Relaxed structures: Y on GaSb(001)

The contact is strained to fit the semiconductor's face, in one or more orientations, and the learned potential PET-MAD chose the terminations. DFT then relaxed each cell, with the semiconductor's middle held.

A periodic cell with two interfaces (Ga20Sb25Y30), relaxed in r2SCAN:
75
Lattice="4.3361 4.3361 0 -8.6722 4.3361 0 1.2394 -0.7145 38.7956" pbc="T T T"
Ga -2.168 2.168 0.766
Ga 2.168 2.168 0.766
Ga -2.168 6.504 0.766
Sb -6.504 4.336 2.3
Sb -2.168 4.336 2.3
Sb 2.168 4.336 2.3
Ga 0 0 3.833
Ga -4.336 4.336 3.833
Ga 0 4.336 3.833
Sb -4.336 2.168 5.366
Sb 0 2.168 5.366
Sb -4.336 6.504 5.366
Ga -2.169 2.173 6.903
Ga 2.193 2.222 6.921
Ga -2.191 6.453 6.92
Sb -6.499 4.335 8.539
Sb 2.099 4.354 8.647
Sb -2.086 4.332 8.656
Y -0.013 2.131 9.492
Y -4.306 2.213 9.509
Ga -4.325 5.313 9.956
Ga -4.337 7.694 9.979
Y -2.225 4.296 11.834
Y -6.487 4.355 11.816
Y 2.214 4.415 11.821
Sb 0.115 2.263 12.62
Sb -0.101 6.42 12.648
Sb -4.316 6.574 12.869
Y -0.719 0.644 15.109
Y 0.04 4.267 15.099
Y 2.482 1.751 15.164
Y -3.458 3.533 15.203
Y -2.379 6.821 15.183
Y -2.823 1.37 17.987
Y 0.596 2.235 18.05
Y -5.438 4.025 18.072
Y -1.929 4.868 18.119
Y -4.553 7.415 18.08
Y -3.446 3.348 20.859
Y 0.112 4.255 20.896
Y -2.559 6.923 20.933
Y -0.798 0.855 20.974
Y 2.721 1.681 21.012
Y -1.968 4.835 23.558
Y -2.825 1.392 23.884
Y 0.761 2.158 23.905
Y -5.361 3.952 23.891
Y 4.036 3.231 23.966
Sb -0.725 5.96 26.087
Sb -0.807 1.268 26.399
Sb -5.219 5.82 26.508
Y -2.863 3.682 26.962
Y 1.189 3.714 27.237
Y -2.888 7.881 27.222
Ga -4.136 2.341 29.254
Sb -1.24 4.365 29.446
Y -0.951 1.35 29.559
Y -5.138 5.656 29.635
Ga -2.982 7.821 30.142
Ga 1.332 3.515 30.227
Sb 1.227 5.749 31.84
Sb 1.244 1.305 31.895
Sb -3.084 5.649 31.868
Ga -0.929 1.453 33.43
Ga -5.265 5.79 33.43
Ga -0.929 5.79 33.43
Sb -5.265 3.622 34.963
Sb -0.929 3.622 34.963
Sb 3.407 3.622 34.963
Ga -3.097 3.622 36.496
Ga 1.239 3.622 36.496
Ga -3.097 7.958 36.496
Sb 1.239 1.453 38.029
Sb -3.097 5.79 38.029
Sb 1.239 5.79 38.029
